Relaxed crystal structures

BaCuN (Cmcm), relaxed in r2SCAN+rVV10:
{"group": "Cmcm", "cell": {"a": 5.608, "b": 9.538, "c": 4.775}, "sites": [["Ba", "4c", 0, 0.6886, 0.25], ["Cu", "4a", 0, 0, 0], ["N", "4c", 0, 0.1509, 0.25]]}

RaCuN (Cmcm), relaxed in r2SCAN+rVV10:
{"group": "Cmcm", "cell": {"a": 5.824, "b": 9.64, "c": 4.82}, "sites": [["Ra", "4c", 0, 0.6848, 0.25], ["Cu", "4a", 0, 0, 0], ["N", "4c", 0, 0.1485, 0.25]]}

BaAuP (Cmcm), relaxed in r2SCAN+rVV10:
{"group": "Cmcm", "cell": {"a": 6.375, "b": 7.964, "c": 6.438}, "sites": [["Ba", "4c", 0, 0.6414, 0.25], ["Au", "4a", 0, 0, 0], ["P", "4c", 0, 0.2226, 0.25]]}

RaAuAs (Cmcm), relaxed in r2SCAN+rVV10:
{"group": "Cmcm", "cell": {"a": 6.69, "b": 8.232, "c": 6.715}, "sites": [["Ra", "4c", 0, 0.6458, 0.25], ["Au", "4a", 0, 0, 0], ["As", "4c", 0, 0.224, 0.25]]}

RaCuN (P42/mmc), relaxed in r2SCAN+rVV10:
{"group": "P4_2/mmc", "cell": {"a": 3.8, "c": 8.515}, "sites": [["Ra", "2e", 0, 0, 0.25], ["Cu", "2b", 0.5, 0.5, 0], ["N", "2c", 0, 0.5, 0]]}

RaCuN (P4/mmm), relaxed in r2SCAN+rVV10:
{"group": "P4/mmm", "cell": {"a": 4.194, "c": 3.637}, "sites": [["Ra", "1c", 0.5, 0.5, 0], ["Cu", "1b", 0, 0, 0.5], ["N", "1a", 0, 0, 0]]}
